Relaxed surfaces of Ta9AuOs8Sb6Sn3 (P31m)

Miller indices refer to the conventional cell with roughly a = 7.6 Å, c = 10.7 Å. A slab's termination, or an adsorbate's site, needn't be the most stable one. Unless it was free, the lattice is the bulk crystal's, which may come from another functional.

A (0001) slab (1 Au, 8 Os, 6 Sb, 3 Sn and 9 Ta atoms), relaxed in r2SCAN with the first 9 atoms held:
27
Lattice="7.6079 0 0 -3.804 6.5887 0 0 0 23.8611" pbc="T T F"
Sb 2.556 0 11.013
Sb -1.278 2.213 11.013
Sb 2.526 4.375 11.013
Os 5.092 0 11.877
Os 1.258 2.179 11.877
Os -2.546 4.41 11.877
Ta 0 0 12.742
Ta 3.804 2.196 12.816
Ta 0 4.392 12.816
Sb 0 0 7.554
Sb 3.804 2.196 7.553
Sb 0 4.392 7.553
Os 2.538 0 8.373
Os -1.269 2.198 8.373
Os 2.535 4.39 8.373
Ta 5.074 0 9.193
Ta 1.267 2.195 9.193
Ta -2.537 4.394 9.193
Sn 5.092 0 14.587
Sn 1.258 2.179 14.587
Sn -2.546 4.41 14.587
Os 3.804 2.196 15.54
Os 0 4.392 15.54
Au 0 0 15.701
Ta 2.66 0 16.295
Ta -1.33 2.304 16.295
Ta 2.474 4.285 16.295

A (10-10) slab (2 Au, 16 Os, 12 Sb, 6 Sn and 18 Ta atoms), relaxed in r2SCAN:
54
Lattice="7.6079 0 0 0 10.7639 0 0 0 26.0161" pbc="T T F"
Sn 4.933 1.877 7.149
Sb 7.465 5.511 7.249
Sb 2.402 9.052 7.289
Os 0.027 2.721 7.633
Ta 2.422 3.656 7.584
Ta 7.581 0.026 7.674
Os 2.551 6.245 7.692
Ta 5.042 7.199 7.662
Os 5.086 9.831 7.691
Ta 6.491 3.59 9.641
Au 3.86 2.661 9.675
Os 6.335 6.277 9.699
Ta 1.294 7.15 9.657
Os 1.272 9.852 9.708
Ta 3.847 10.646 9.667
Sn 1.293 1.757 9.76
Sb 3.841 5.379 9.769
Sb 6.393 8.94 9.774
Ta 0.013 0.007 11.925
Sn 5.116 1.755 11.925
Os 0.029 2.731 11.921
Sb 0.021 5.396 11.89
Os 2.553 6.257 11.932
Ta 5.085 7.166 11.927
Sb 2.542 8.953 11.909
Os 5.078 9.822 11.914
Ta 2.524 3.592 11.985
Ta 6.328 3.592 14.031
Ta 3.817 0.007 14.091
Sn 1.312 1.755 14.091
Os 3.833 2.731 14.095
Sb 3.825 5.396 14.127
Os 6.357 6.257 14.084
Ta 1.281 7.166 14.089
Sb 6.346 8.953 14.107
Os 1.274 9.822 14.102
Sb 0.037 5.379 16.247
Sb 2.589 8.94 16.242
Sn 5.097 1.757 16.256
Au 0.056 2.661 16.341
Os 2.531 6.277 16.317
Os 5.076 9.852 16.308
Ta 0.043 10.646 16.349
Ta 2.687 3.59 16.375
Ta 5.098 7.15 16.36
Ta 3.777 0.026 18.342
Os 6.355 6.245 18.324
Os 1.282 9.831 18.325
Os 3.831 2.721 18.383
Ta 6.226 3.656 18.432
Ta 1.238 7.199 18.354
Sb 6.206 9.052 18.727
Sb 3.661 5.511 18.767
Sn 1.129 1.877 18.867

A (0001) slab (1 Au, 8 Os, 6 Sb, 3 Sn and 9 Ta atoms), relaxed in r2SCAN with the first 9 atoms held:
27
Lattice="7.6079 0 0 -3.804 6.5887 0 0 0 23.8704" pbc="T T F"
Sn 5.03 0 11.006
Sn 1.289 2.232 11.006
Sn -2.515 4.356 11.006
Au 0 0 11.937
Os 3.804 2.196 11.984
Os 0 4.392 11.984
Ta 2.614 0 12.848
Ta -1.307 2.264 12.848
Ta 2.497 4.325 12.848
Sb 2.555 0 7.555
Sb -1.277 2.212 7.555
Sb 2.527 4.376 7.555
Os 5.09 0 8.361
Os 1.259 2.18 8.361
Os -2.545 4.408 8.361
Ta 0 0 9.147
Ta 3.804 2.196 9.224
Ta 0 4.392 9.224
Sb 0 0 14.72
Sb 3.804 2.196 14.673
Sb 0 4.392 14.673
Os 2.544 0 15.525
Os -1.272 2.204 15.525
Os 2.532 4.385 15.525
Ta 5.061 0 16.287
Ta 1.274 2.206 16.287
Ta -2.53 4.383 16.287

A (10-11) slab (2 Au, 16 Os, 12 Sb, 6 Sn and 18 Ta atoms), relaxed in r2SCAN with the first 24 atoms held:
54
Lattice="7.6079 0 0 3.804 12.6203 0 0 0 25.6735" pbc="T T F"
Os 6.336 4.203 10.734
Os 5.092 8.389 10.713
Os 7.608 0.045 10.755
Ta 2.497 0.817 11.149
Ta 8.877 4.975 11.201
Ta 7.608 9.126 11.164
Sb 7.608 2.32 12.148
Sb 6.33 6.497 12.149
Sn 5.03 10.685 12.118
Os 2.532 3.064 12.595
Os 8.866 7.251 12.571
Au 7.608 11.479 12.604
Ta 5.073 3.831 13.069
Ta 3.804 8.043 13.076
Ta 10.222 12.256 13.08
Sb 3.804 1.195 14.034
Sb 2.526 5.368 13.993
Sn 8.897 9.519 14.022
Os 6.348 1.914 14.474
Os 5.062 6.087 14.474
Os 3.804 10.373 14.502
Ta 1.265 2.683 14.945
Ta 7.608 6.896 14.949
Ta 6.301 11.074 15.01
Sn 0.617 0.19 7.886
Sb 6.987 4.414 7.905
Sb 5.712 8.608 7.918
Os 3.305 1.049 8.917
Os 2.063 5.219 8.938
Os 8.417 9.373 8.935
Ta 1.226 2.671 9.252
Ta 4.965 6.081 9.35
Ta 7.587 6.869 9.287
Ta 6.256 11.076 9.285
Ta 6.237 1.852 9.357
Ta 3.661 10.344 9.366
Sn 8.888 11.877 10.041
Sb 3.843 3.465 10.134
Sb 2.594 7.657 10.151
Sb 0.043 0.065 15.934
Sb 6.429 4.209 15.905
Sn 5.121 8.421 15.86
Os 2.559 0.77 16.245
Os 8.954 4.972 16.287
Os 7.64 9.232 16.32
Ta 4.989 1.505 16.807
Ta 3.802 5.501 16.775
Ta 9.989 10.156 16.772
Sn 8.655 7.214 17.711
Sb 2.422 2.983 17.817
Sb 7.448 11.48 17.836
Os 4.969 3.723 18.013
Au 3.608 7.983 18.044
Os 9.974 12.272 18.04

A (2-1-11) slab (3 Au, 24 Os, 18 Sb, 9 Sn and 27 Ta atoms), relaxed in r2SCAN with the first 27 atoms held:
81
Lattice="13.1773 0 0 6.5887 11.4163 0 0 0 23.9166" pbc="T T F"
Ta 2.264 1.3 11.037
Ta 10.914 1.3 11.037
Ta 6.589 8.821 11.046
Ta 6.589 1.261 11.147
Ta 4.39 5.078 11.07
Ta 8.787 5.078 11.07
Ta 13.177 5.079 11.066
Ta 10.981 8.891 11.071
Ta 15.374 8.891 11.071
Os 4.41 7.587 11.944
Os 8.768 7.587 11.944
Au 13.177 0.006 11.965
Os 4.392 0.05 11.981
Os 8.785 0.05 11.981
Os 2.203 3.807 11.959
Os 6.589 3.803 11.971
Os 10.974 3.807 11.959
Os 13.177 7.577 11.972
Sn 13.177 10.135 12.811
Sb 4.392 2.565 12.87
Sb 8.785 2.565 12.87
Sb 13.177 2.589 12.878
Sb 6.589 6.34 12.88
Sb 10.964 6.35 12.852
Sb 15.391 6.35 12.852
Sn 8.821 10.115 12.87
Sn 17.534 10.115 12.87
Ta 4.277 2.606 7.548
Ta 8.901 2.606 7.548
Ta 13.177 2.559 7.62
Ta 6.589 6.342 7.632
Ta 10.989 6.342 7.602
Ta 15.366 6.342 7.602
Ta 13.177 10.028 7.576
Ta 8.799 10.155 7.673
Ta 17.556 10.155 7.673
Au 6.589 1.281 8.16
Os 2.224 1.328 8.371
Os 10.953 1.328 8.371
Os 4.378 5.057 8.374
Os 8.799 5.057 8.374
Os 13.177 5.087 8.385
Os 6.589 8.846 8.397
Os 11.012 8.858 8.37
Os 15.343 8.858 8.37
Sn 13.177 0.016 9.183
Sb 8.805 7.607 9.24
Sb 17.549 7.607 9.24
Sb 6.589 3.811 9.262
Sb 11.003 3.836 9.272
Sb 15.352 3.836 9.272
Sb 13.177 7.595 9.291
Sn 10.998 11.414 9.261
Sn 15.356 11.414 9.261
Ta 4.318 0.042 14.674
Ta 8.86 0.042 14.674
Ta 2.203 3.804 14.677
Ta 6.589 3.812 14.677
Ta 10.974 3.804 14.677
Ta 13.177 7.543 14.677
Ta 4.404 7.621 14.678
Ta 8.773 7.621 14.678
Ta 6.589 11.407 14.757
Os 4.388 2.539 15.504
Os 8.79 2.539 15.504
Os 13.177 2.538 15.492
Os 6.589 6.307 15.484
Os 11.001 6.316 15.477
Os 15.354 6.316 15.477
Os 8.786 10.195 15.531
Au 13.177 10.162 15.54
Os 17.569 10.195 15.531
Sb 4.386 5.094 16.321
Sb 8.791 5.094 16.321
Sb 13.177 5.062 16.344
Sn 10.927 8.844 16.313
Sn 15.428 8.844 16.313
Sn 6.589 8.864 16.302
Sb 2.181 1.293 16.372
Sb 6.589 1.334 16.39
Sb 10.996 1.293 16.372

A (2-1-14) slab (5 Au, 40 Os, 30 Sb, 15 Sn and 45 Ta atoms), relaxed in r2SCAN with the first 27 atoms held:
135
Lattice="13.1773 0 0 0 18.6383 0 0 0 23.799" pbc="T T F"
Sn 0 3.128 11.847
Ta 0 18.607 11.844
Ta 4.392 0.011 11.904
Ta 8.785 0.011 11.904
Sn 4.356 3.077 11.883
Sn 8.821 3.077 11.883
Os 2.196 4.694 11.937
Au 6.589 4.667 11.899
Os 10.981 4.694 11.937
Ta 4.325 6.26 11.888
Ta 8.852 6.26 11.888
Sb 4.392 9.34 11.918
Sb 8.785 9.34 11.918
Sb 0 9.355 11.938
Os 2.203 10.88 11.892
Os 6.589 10.87 11.899
Os 10.974 10.88 11.892
Ta 0 12.435 11.896
Ta 4.39 12.431 11.899
Ta 8.787 12.431 11.899
Sb 0 15.522 11.909
Sb 4.375 15.547 11.892
Sb 8.802 15.547 11.892
Os 2.179 17.081 11.865
Os 6.589 17.056 11.882
Os 10.998 17.081 11.865
Ta 0 6.165 11.955
Sb 0 2.862 7.249
Sn 0 9.142 7.171
Sb 4.38 2.904 7.264
Sb 8.798 2.904 7.264
Sn 4.342 9.117 7.256
Sn 8.835 9.117 7.256
Sb 0 15.354 7.279
Sb 4.369 15.362 7.27
Sb 8.809 15.362 7.27
Au 6.589 10.885 7.536
Os 2.166 4.618 7.633
Os 6.589 4.623 7.638
Os 11.011 4.618 7.633
Ta 0 6.04 7.623
Os 2.219 10.934 7.648
Os 10.958 10.934 7.648
Ta 4.323 12.446 7.624
Ta 8.854 12.446 7.624
Os 6.589 17.066 7.648
Ta 4.397 18.579 7.644
Ta 8.78 18.579 7.644
Ta 4.386 6.147 7.682
Ta 8.792 6.147 7.682
Ta 0 12.4 7.656
Os 2.199 17.088 7.659
Os 10.978 17.088 7.659
Ta 0 18.572 7.65
Ta 6.589 3.092 9.578
Ta 2.279 9.415 9.631
Ta 10.899 9.415 9.631
Ta 2.195 15.578 9.644
Ta 6.589 15.574 9.639
Ta 10.982 15.578 9.644
Sb 2.215 0.036 9.733
Sb 6.589 0.001 9.746
Sb 10.963 0.036 9.733
Os 0 1.483 9.691
Os 4.41 1.505 9.672
Os 8.767 1.505 9.672
Ta 2.189 3.142 9.657
Ta 10.988 3.142 9.657
Sn 2.207 6.216 9.729
Sn 10.97 6.216 9.729
Sn 6.589 6.252 9.696
Au 0 7.811 9.68
Os 4.391 7.77 9.724
Os 8.786 7.77 9.724
Ta 6.589 9.267 9.705
Os 4.393 13.936 9.683
Os 8.785 13.936 9.683
Os 0 13.952 9.706
Sb 2.186 12.472 9.76
Sb 6.589 12.465 9.774
Sb 10.991 12.472 9.76
Sn 2.209 0.007 14.035
Sn 6.589 0.031 14.007
Sn 10.968 0.007 14.035
Au 0 1.599 14.118
Ta 2.281 3.201 14.133
Ta 10.897 3.201 14.133
Sb 2.196 6.264 14.07
Sb 6.589 6.275 14.096
Sb 10.982 6.264 14.07
Os 0 7.731 14.099
Os 4.39 7.736 14.088
Os 8.787 7.736 14.088
Ta 2.205 9.364 14.15
Ta 6.589 9.362 14.139
Ta 10.972 9.364 14.15
Sb 6.589 12.431 14.052
Sb 2.197 12.462 14.053
Sb 10.98 12.462 14.053
Os 0 13.942 14.09
Os 4.41 13.94 14.074
Os 8.768 13.94 14.074
Ta 6.589 15.477 14.086
Ta 2.177 15.582 14.149
Ta 11 15.582 14.149
Os 4.397 1.541 14.151
Os 8.781 1.541 14.151
Ta 6.589 3.072 14.226
Os 2.199 4.678 16.134
Os 6.589 4.673 16.138
Os 10.979 4.678 16.134
Ta 0 6.183 16.144
Ta 4.379 6.168 16.145
Ta 8.798 6.168 16.145
Os 2.208 10.866 16.118
Os 6.589 10.854 16.121
Os 10.969 10.866 16.118
Ta 0 12.367 16.119
Ta 4.402 12.363 16.119
Ta 8.776 12.363 16.119
Ta 4.297 0.041 16.184
Ta 8.88 0.041 16.184
Os 2.179 17.117 16.195
Au 6.589 17.123 16.249
Os 10.998 17.117 16.195
Ta 0 18.46 16.23
Sb 4.364 2.966 16.549
Sb 8.813 2.966 16.549
Sb 0 9.146 16.519
Sb 4.392 9.129 16.526
Sb 8.785 9.129 16.526
Sn 0 15.315 16.544
Sn 4.34 15.359 16.483
Sn 8.838 15.359 16.483
Sb 0 2.938 16.614
